Relaxed structures: P-4m2 InGaAs2(100) [zincblende (110)] on Fm-3m SrSe(100)

5 cells of InGaAs2(100) on 6 of SrSe(100), with [02-1] along [01-3]; the film is strained by +0.0% and −4.2% in the plane and +1.1% along its normal. The learned potential PET-MAD placed the film on the substrate, for up to three pairs of terminations. DFT then relaxed up to 6 Å on each side of the interface, with the rest of the substrate held and the rest of the film rigid, and the same atoms of each slab alone.

The interface (60 As, 30 Ga, 30 In, 36 Se and 36 Sr atoms), relaxed in r2SCAN+rVV10:
192
Lattice="4.4203 8.8405 0 -8.8405 8.8405 0 0 0 56" pbc="T T F"
Se 0.001 0.004 7.007
Se -4.42 4.425 7.007
Se 0.001 4.424 7.007
Se -4.42 8.845 7.007
Se 0.001 8.845 7.007
Se -4.42 13.265 7.007
Sr -2.209 2.214 7.089
Sr -6.629 6.634 7.089
Sr -2.209 6.634 7.089
Sr 2.212 6.634 7.089
Sr -6.629 11.054 7.089
Sr -2.209 11.054 7.089
Sr -4.415 4.425 10.126
Sr 0.005 4.425 10.126
Sr -8.835 8.845 10.126
Sr -4.415 8.845 10.126
Sr 0.005 8.845 10.126
Sr -4.415 13.266 10.126
Se -2.21 2.214 10.152
Se -6.63 6.634 10.152
Se -2.21 6.634 10.152
Se 2.211 6.634 10.152
Se -6.63 11.054 10.152
Se -2.21 11.054 10.152
Se 0 0 13.262
Sr -2.21 2.21 13.262
Se -4.42 4.42 13.262
Se 0 4.42 13.262
Sr -6.63 6.63 13.262
Sr -2.21 6.63 13.262
Sr 2.21 6.63 13.262
Se -4.42 8.84 13.262
Se 0 8.841 13.262
Sr -6.63 11.051 13.262
Sr -2.21 11.051 13.262
Se -4.42 13.261 13.262
Sr 0 0 16.388
Se -2.21 2.21 16.388
Sr -4.42 4.42 16.388
Sr 0 4.42 16.388
Se -6.63 6.63 16.388
Se -2.21 6.63 16.388
Se 2.21 6.63 16.388
Sr -4.42 8.84 16.388
Sr 0 8.841 16.388
Se -6.63 11.051 16.388
Se -2.21 11.051 16.388
Sr -4.42 13.261 16.388
Sr -2.204 15.451 19.445
Se -4.404 4.403 19.484
Sr -2.171 6.617 19.547
Sr 2.184 6.657 19.484
Se -8.8 8.846 19.48
Se -4.402 8.853 19.508
Se -0.055 8.88 19.532
Sr -6.617 11.039 19.509
Sr 2.223 11.035 19.478
Sr -2.246 11.085 19.521
Se 0.039 4.392 19.555
Se -4.472 13.257 19.579
Se -6.525 6.577 22.413
Sr -4.355 4.397 22.53
Se 2.158 6.763 22.501
Se 2.239 11.004 22.485
Sr -4.412 17.628 22.544
Sr -4.364 8.715 22.594
Sr 0.014 4.382 22.727
Se -2.114 6.599 22.721
Sr -0.001 8.927 22.684
Se -2.401 11.212 22.759
Sr -4.486 13.488 22.767
Se -6.626 10.931 23.108
As -3.238 16.122 25.492
As 2.105 5.396 25.605
In -6.558 9.686 25.615
As -0.333 10.651 25.646
In -2.848 11.114 25.649
As -1.347 3.656 25.651
As -4.094 8.881 25.67
In -0.339 5.932 26.199
In 3.185 7.623 26.205
In -3.766 4.081 26.282
As -3.757 12.839 27.55
As -7.283 11.054 27.739
Ga -2.767 15.082 27.687
Ga -0.814 2.663 27.828
As -4.754 5.853 27.828
Ga -3.594 8.002 27.847
Ga -6.187 13.214 27.758
As -1.175 7.651 27.88
As 2.4 9.376 27.896
Ga 0.014 9.776 27.889
In -3.136 11.572 29.785
As -1.466 3.818 29.908
In -3.986 4.425 29.905
As 2.103 5.541 29.883
In -0.408 6.175 29.915
In 3.124 7.918 29.938
As -4.119 9.168 29.932
In -6.643 9.702 29.871
As -0.629 10.919 29.944
As -3.215 16.156 29.886
Ga -0.874 2.64 31.981
As -4.666 5.804 31.981
As -1.129 7.572 31.981
Ga -3.526 7.944 31.981
As 2.407 9.34 31.981
Ga 0.01 9.712 31.981
As -7.318 11.108 31.981
As -3.782 12.876 31.981
Ga -6.178 13.249 31.981
Ga -2.642 15.017 31.981
As -1.471 3.817 34.066
In -3.981 4.413 34.067
As 2.065 5.585 34.066
In -0.445 6.181 34.067
In 3.091 7.949 34.067
As -4.123 9.121 34.066
In -6.633 9.717 34.067
As -0.587 10.889 34.066
In -3.097 11.486 34.067
As -3.24 16.193 34.066
Ga -0.874 2.64 36.153
As -4.666 5.804 36.153
As -1.129 7.572 36.153
Ga -3.526 7.944 36.153
As 2.407 9.34 36.153
Ga 0.01 9.712 36.153
As -7.318 11.108 36.153
As -3.782 12.876 36.153
Ga -6.178 13.249 36.153
Ga -2.642 15.017 36.153
As -1.471 3.817 38.239
In -3.981 4.413 38.24
As 2.065 5.585 38.239
In -0.445 6.181 38.24
In 3.091 7.949 38.24
As -4.123 9.121 38.239
In -6.633 9.717 38.24
As -0.587 10.889 38.239
In -3.097 11.486 38.24
As -3.24 16.193 38.239
Ga -0.874 2.64 40.326
As -4.666 5.804 40.325
As -1.129 7.572 40.325
Ga -3.526 7.944 40.326
As 2.407 9.34 40.325
Ga 0.01 9.712 40.326
As -7.318 11.108 40.325
As -3.782 12.876 40.325
Ga -6.178 13.249 40.326
Ga -2.642 15.017 40.326
As -1.471 3.817 42.411
In -3.981 4.413 42.412
As 2.065 5.585 42.411
In -0.445 6.181 42.412
In 3.091 7.949 42.412
As -4.123 9.121 42.411
In -6.633 9.717 42.412
As -0.587 10.889 42.411
In -3.097 11.486 42.412
As -3.24 16.193 42.411
Ga -0.869 2.616 44.46
As -4.653 5.766 44.537
As -1.117 7.534 44.537
Ga -3.521 7.92 44.46
As 2.419 9.302 44.537
Ga 0.016 9.689 44.46
As -7.305 11.07 44.537
As -3.769 12.838 44.537
Ga -6.173 13.225 44.46
Ga -2.637 14.993 44.46
As -1.477 3.832 46.514
As 2.059 5.6 46.514
As -4.129 9.136 46.514
As -0.593 10.904 46.514
As -3.245 16.209 46.514
In -3.993 4.445 46.739
In -0.457 6.213 46.739
In 3.079 7.981 46.739
In -6.646 9.749 46.739
In -3.109 11.517 46.739
Ga -0.699 2.278 48.195
Ga -3.351 7.582 48.195
Ga 0.185 9.35 48.195
Ga -6.003 12.887 48.195
Ga -2.467 14.655 48.195
As -4.615 5.69 49.001
As -1.079 7.458 49.001
As 2.457 9.226 49.001
As -7.268 10.995 49.001
As -3.731 12.763 49.001

The strained slab of P-4m2 InGaAs2(100) [zincblende (110)] alone (60 As, 30 Ga and 30 In atoms), relaxed in r2SCAN+rVV10:
120
Lattice="4.4203 8.8405 0 -8.8405 8.8405 0 0 0 38.4" pbc="T T F"
As -1.359 3.606 7.457
As 2.177 5.374 7.457
As -4.011 8.91 7.457
As -0.475 10.678 7.457
As -3.127 15.982 7.457
In -3.785 4.037 8.117
In -0.249 5.805 8.117
In 3.288 7.573 8.117
In -6.437 9.341 8.117
In -2.901 11.11 8.117
Ga -0.882 2.661 9.688
Ga -3.534 7.965 9.688
Ga 0.002 9.734 9.688
Ga -6.186 13.27 9.688
Ga -2.65 15.038 9.688
As -4.667 5.81 9.753
As -1.131 7.578 9.753
As 2.406 9.346 9.752
As -7.319 11.114 9.753
As -3.783 12.882 9.752
As -1.454 3.804 11.83
As 2.082 5.572 11.83
As -4.106 9.108 11.83
As -0.57 10.876 11.83
As -3.222 16.18 11.83
In -3.97 4.412 11.855
In -0.433 6.18 11.855
In 3.103 7.948 11.855
In -6.622 9.716 11.855
In -3.085 11.485 11.855
Ga -0.872 2.642 13.924
As -4.664 5.806 13.924
As -1.128 7.574 13.924
Ga -3.524 7.946 13.924
As 2.408 9.342 13.924
Ga 0.012 9.714 13.924
As -7.316 11.11 13.924
As -3.78 12.878 13.924
Ga -6.177 13.25 13.924
Ga -2.64 15.019 13.924
As -1.47 3.818 16.009
In -3.979 4.415 16.01
As 2.066 5.586 16.009
In -0.443 6.183 16.01
In 3.093 7.951 16.01
As -4.122 9.123 16.009
In -6.631 9.719 16.01
As -0.586 10.891 16.009
In -3.095 11.487 16.01
As -3.238 16.195 16.009
Ga -0.872 2.642 18.096
As -4.664 5.806 18.096
As -1.128 7.574 18.096
Ga -3.524 7.946 18.096
As 2.408 9.342 18.096
Ga 0.012 9.714 18.096
As -7.316 11.11 18.096
As -3.78 12.878 18.096
Ga -6.177 13.25 18.096
Ga -2.64 15.019 18.096
As -1.47 3.818 20.182
In -3.979 4.415 20.183
As 2.066 5.586 20.182
In -0.443 6.183 20.183
In 3.093 7.951 20.183
As -4.122 9.123 20.182
In -6.631 9.719 20.183
As -0.586 10.891 20.182
In -3.095 11.487 20.183
As -3.238 16.195 20.182
Ga -0.872 2.642 22.268
As -4.664 5.806 22.268
As -1.128 7.574 22.268
Ga -3.524 7.946 22.268
As 2.408 9.342 22.268
Ga 0.012 9.714 22.268
As -7.316 11.11 22.268
As -3.78 12.878 22.268
Ga -6.177 13.25 22.268
Ga -2.64 15.019 22.268
As -1.47 3.818 24.354
In -3.979 4.415 24.355
As 2.066 5.586 24.354
In -0.443 6.183 24.355
In 3.093 7.951 24.355
As -4.122 9.123 24.354
In -6.631 9.719 24.355
As -0.586 10.891 24.354
In -3.095 11.487 24.355
As -3.238 16.195 24.354
Ga -0.867 2.618 26.403
Ga -3.519 7.922 26.403
Ga 0.017 9.69 26.403
Ga -6.171 13.227 26.403
Ga -2.635 14.995 26.403
As -4.651 5.767 26.48
As -1.115 7.535 26.48
As 2.421 9.304 26.48
As -7.303 11.072 26.48
As -3.767 12.84 26.48
As -1.475 3.834 28.457
As 2.061 5.602 28.457
As -4.128 9.138 28.457
As -0.591 10.906 28.457
As -3.243 16.21 28.457
In -3.992 4.447 28.682
In -0.456 6.215 28.682
In 3.081 7.983 28.682
In -6.644 9.751 28.682
In -3.108 11.519 28.682
Ga -0.697 2.28 30.138
Ga -3.349 7.584 30.138
Ga 0.187 9.352 30.138
Ga -6.001 12.888 30.138
Ga -2.465 14.656 30.138
As -4.614 5.692 30.943
As -1.077 7.46 30.943
As 2.459 9.228 30.943
As -7.266 10.996 30.943
As -3.73 12.764 30.943

The interface (60 As, 30 Ga, 30 In, 36 Se and 36 Sr atoms), relaxed in r2SCAN+rVV10:
192
Lattice="4.4203 8.8405 0 -8.8405 8.8405 0 0 0 56" pbc="T T F"
Se 0.001 0.004 6.842
Se -4.42 4.425 6.842
Se 0.001 4.424 6.842
Se -4.42 8.845 6.842
Se 0.001 8.845 6.842
Se -4.42 13.265 6.842
Sr -2.209 2.214 6.924
Sr -6.629 6.634 6.924
Sr -2.209 6.634 6.924
Sr 2.212 6.634 6.924
Sr -6.629 11.054 6.924
Sr -2.209 11.054 6.924
Se -2.21 2.214 9.986
Sr -4.415 4.425 9.961
Sr 0.005 4.425 9.961
Se -6.63 6.634 9.986
Se -2.21 6.634 9.986
Se 2.211 6.634 9.986
Sr -8.835 8.845 9.961
Sr -4.415 8.845 9.961
Sr 0.005 8.845 9.961
Se -6.63 11.054 9.986
Se -2.21 11.054 9.986
Sr -4.415 13.266 9.961
Se 0 0 13.097
Sr -2.21 2.21 13.097
Se -4.42 4.42 13.097
Se 0 4.42 13.097
Sr -6.63 6.63 13.097
Sr -2.21 6.63 13.097
Sr 2.21 6.63 13.097
Se -4.42 8.84 13.097
Se 0 8.841 13.097
Sr -6.63 11.051 13.097
Sr -2.21 11.051 13.097
Se -4.42 13.261 13.097
Sr 0 0 16.223
Se -2.21 2.21 16.223
Sr -4.42 4.42 16.223
Sr 0 4.42 16.223
Se -6.63 6.63 16.223
Se -2.21 6.63 16.223
Se 2.21 6.63 16.223
Sr -4.42 8.84 16.223
Sr 0 8.841 16.223
Se -6.63 11.051 16.223
Se -2.21 11.051 16.223
Sr -4.42 13.261 16.223
Se -0.009 4.425 19.324
Sr -2.218 6.635 19.331
Se -4.431 8.842 19.331
Se 0.018 8.834 19.332
Sr -6.638 11.053 19.316
Sr -6.633 6.634 19.389
Sr 2.225 6.622 19.367
Se 4.412 8.839 19.36
Sr -2.198 11.044 19.365
Sr 2.201 11.055 19.378
Se -4.401 13.259 19.357
Se -0.01 13.267 19.378
Sr -0.006 4.45 22.373
Se -2.204 6.66 22.394
Sr 0.014 8.807 22.413
Sr -4.429 8.863 22.392
Se -6.677 11.062 22.359
Se -2.24 2.239 22.547
Sr -4.42 4.437 22.512
Se 2.249 6.582 22.498
Sr 4.395 8.837 22.477
Se -2.197 10.995 22.477
Sr -4.393 13.224 22.454
Se -6.619 6.665 22.611
As -3.588 6.029 25.616
As -0.003 7.798 25.638
As -2.696 13.144 25.642
As 3.563 9.575 25.673
As -6.145 11.324 25.654
Ga -5.871 6.227 26.391
Ga -2.296 7.931 26.385
Ga 1.265 9.723 26.398
Ga 0.424 2.611 26.472
Ga -4.94 13.227 26.527
In -2.954 4.806 27.891
In 0.625 6.552 27.909
In -2.053 11.836 27.861
In -4.66 17.174 27.926
In -5.563 10.13 27.956
As -0.426 4.186 28.104
As -6.577 7.747 28.137
As -3.061 9.457 28.108
As 0.474 11.257 28.097
As -5.708 14.815 28.161
As -3.58 6.114 30.097
As -0.047 7.886 30.087
As 3.484 9.662 30.098
As -6.245 11.439 30.127
As -2.689 13.17 30.073
Ga 0.192 2.976 30.177
Ga -5.985 6.492 30.176
Ga -2.447 8.265 30.18
Ga 1.083 10.044 30.17
Ga -5.088 13.574 30.196
As -0.398 4.163 32.225
In -2.908 4.76 32.226
In 0.628 6.528 32.226
As -6.586 7.699 32.225
As -3.05 9.467 32.225
In -5.56 10.064 32.226
As 0.486 11.235 32.225
In -2.024 11.832 32.226
As -5.702 14.771 32.225
In -4.676 17.136 32.226
Ga 0.199 2.986 34.312
As -3.592 6.15 34.312
Ga -5.989 6.523 34.312
As -0.056 7.918 34.312
Ga -2.453 8.291 34.312
As 3.48 9.687 34.312
Ga 1.084 10.059 34.312
As -6.245 11.455 34.312
As -2.708 13.223 34.312
Ga -5.105 13.595 34.312
As -0.398 4.163 36.398
In -2.908 4.76 36.398
In 0.628 6.528 36.398
As -6.586 7.699 36.398
As -3.05 9.467 36.398
In -5.56 10.064 36.398
As 0.486 11.235 36.398
In -2.024 11.832 36.398
As -5.702 14.771 36.398
In -4.676 17.136 36.398
Ga 0.199 2.986 38.484
As -3.592 6.15 38.484
Ga -5.989 6.523 38.484
As -0.056 7.918 38.484
Ga -2.453 8.291 38.484
As 3.48 9.687 38.484
Ga 1.084 10.059 38.484
As -6.245 11.455 38.484
As -2.708 13.223 38.484
Ga -5.105 13.595 38.484
As -0.398 4.163 40.57
In -2.908 4.76 40.571
In 0.628 6.528 40.571
As -6.586 7.699 40.57
As -3.05 9.467 40.57
In -5.56 10.064 40.571
As 0.486 11.235 40.57
In -2.024 11.832 40.571
As -5.702 14.771 40.57
In -4.676 17.136 40.571
Ga 0.199 2.986 42.657
As -3.592 6.15 42.657
Ga -5.989 6.523 42.657
As -0.056 7.918 42.657
Ga -2.453 8.291 42.657
As 3.48 9.687 42.657
Ga 1.084 10.059 42.657
As -6.245 11.455 42.657
As -2.708 13.223 42.657
Ga -5.105 13.595 42.657
In -2.898 4.757 44.725
In 0.638 6.525 44.725
In -5.55 10.062 44.725
In -2.014 11.83 44.725
In -4.666 17.134 44.725
As -0.382 4.149 44.75
As -6.571 7.685 44.75
As -3.035 9.453 44.75
As 0.502 11.221 44.75
As -5.687 14.757 44.75
As -3.595 6.155 46.827
As -0.059 7.923 46.827
As 3.477 9.691 46.827
As -6.248 11.459 46.827
As -2.711 13.227 46.827
Ga 0.189 3.006 46.892
Ga -5.999 6.543 46.892
Ga -2.463 8.311 46.892
Ga 1.073 10.079 46.892
Ga -5.115 13.615 46.892
In -2.713 4.383 48.463
In 0.823 6.151 48.463
In -5.366 9.687 48.463
In -1.829 11.455 48.463
In -4.481 16.759 48.463
As -0.288 3.951 49.123
As -6.476 7.487 49.123
As -2.94 9.255 49.123
As 0.596 11.023 49.123
As -5.592 14.559 49.123

The strained slab of P-4m2 InGaAs2(100) [zincblende (110)] alone (60 As, 30 Ga and 30 In atoms), relaxed in r2SCAN+rVV10:
120
Lattice="4.4203 8.8405 0 -8.8405 8.8405 0 0 0 38.4" pbc="T T F"
As -3.538 6.028 7.46
As -0.001 7.797 7.46
As 3.536 9.564 7.46
As -6.19 11.332 7.46
As -2.654 13.1 7.46
Ga 0.381 2.612 8.277
Ga -5.807 6.148 8.277
Ga -2.271 7.916 8.277
Ga 1.266 9.685 8.277
Ga -4.923 13.22 8.277
In -2.914 4.782 9.718
In 0.622 6.55 9.718
In 4.158 8.318 9.718
In -5.567 10.086 9.718
In -2.031 11.854 9.718
As -0.402 4.178 9.948
As -6.591 7.714 9.948
As -3.054 9.482 9.948
As 0.482 11.25 9.948
As -5.707 14.786 9.948
As -3.578 6.107 11.912
As -0.041 7.875 11.912
As 3.495 9.643 11.912
As -6.23 11.411 11.912
As -2.694 13.179 11.912
Ga 0.208 2.957 12.002
Ga -5.98 6.493 12.002
Ga -2.444 8.261 12.002
Ga 1.092 10.029 12.002
Ga -5.096 13.565 12.002
As -0.394 4.154 14.045
In -2.903 4.751 14.046
In 0.633 6.519 14.046
As -6.582 7.691 14.045
As -3.046 9.459 14.045
In -5.555 10.056 14.046
As 0.491 11.227 14.045
In -2.019 11.824 14.046
As -5.698 14.763 14.045
In -4.671 17.128 14.046
Ga 0.204 2.978 16.132
As -3.588 6.142 16.132
Ga -5.984 6.514 16.132
As -0.052 7.91 16.132
Ga -2.448 8.282 16.132
As 3.484 9.678 16.132
Ga 1.088 10.05 16.132
As -6.24 11.446 16.132
As -2.704 13.214 16.132
Ga -5.101 13.587 16.132
As -0.394 4.154 18.218
In -2.903 4.751 18.218
In 0.633 6.519 18.218
As -6.582 7.691 18.218
As -3.046 9.459 18.218
In -5.555 10.056 18.218
As 0.491 11.227 18.218
In -2.019 11.824 18.218
As -5.698 14.763 18.218
In -4.671 17.128 18.218
Ga 0.204 2.978 20.304
As -3.588 6.142 20.304
Ga -5.984 6.514 20.304
As -0.052 7.91 20.304
Ga -2.448 8.282 20.304
As 3.484 9.678 20.304
Ga 1.088 10.05 20.304
As -6.24 11.446 20.304
As -2.704 13.214 20.304
Ga -5.101 13.587 20.304
As -0.394 4.154 22.39
In -2.903 4.751 22.391
In 0.633 6.519 22.391
As -6.582 7.691 22.39
As -3.046 9.459 22.39
In -5.555 10.056 22.391
As 0.491 11.227 22.39
In -2.019 11.824 22.391
As -5.698 14.763 22.39
In -4.671 17.128 22.391
Ga 0.204 2.978 24.477
As -3.588 6.142 24.477
Ga -5.984 6.514 24.477
As -0.052 7.91 24.477
Ga -2.448 8.282 24.477
As 3.484 9.678 24.477
Ga 1.088 10.05 24.477
As -6.24 11.446 24.477
As -2.704 13.214 24.477
Ga -5.101 13.587 24.477
In -2.893 4.749 26.544
In 0.643 6.517 26.544
In -5.546 10.053 26.544
In -2.009 11.821 26.544
In -4.662 17.126 26.544
As -0.378 4.14 26.57
As -6.566 7.676 26.57
As -3.03 9.445 26.57
As 0.506 11.213 26.57
As -5.682 14.749 26.57
As -3.591 6.147 28.647
As -0.055 7.915 28.647
As 3.481 9.683 28.647
As -6.243 11.451 28.647
As -2.707 13.219 28.647
Ga 0.194 2.998 28.712
Ga -5.995 6.534 28.712
Ga -2.458 8.302 28.712
Ga 1.078 10.07 28.712
Ga -5.111 13.607 28.712
In -2.709 4.374 30.283
In 0.827 6.142 30.283
In -5.361 9.678 30.283
In -1.825 11.447 30.283
In -4.477 16.751 30.283
As -0.283 3.942 30.943
As -6.472 7.479 30.943
As -2.935 9.247 30.943
As 0.601 11.015 30.943
As -5.588 14.551 30.943
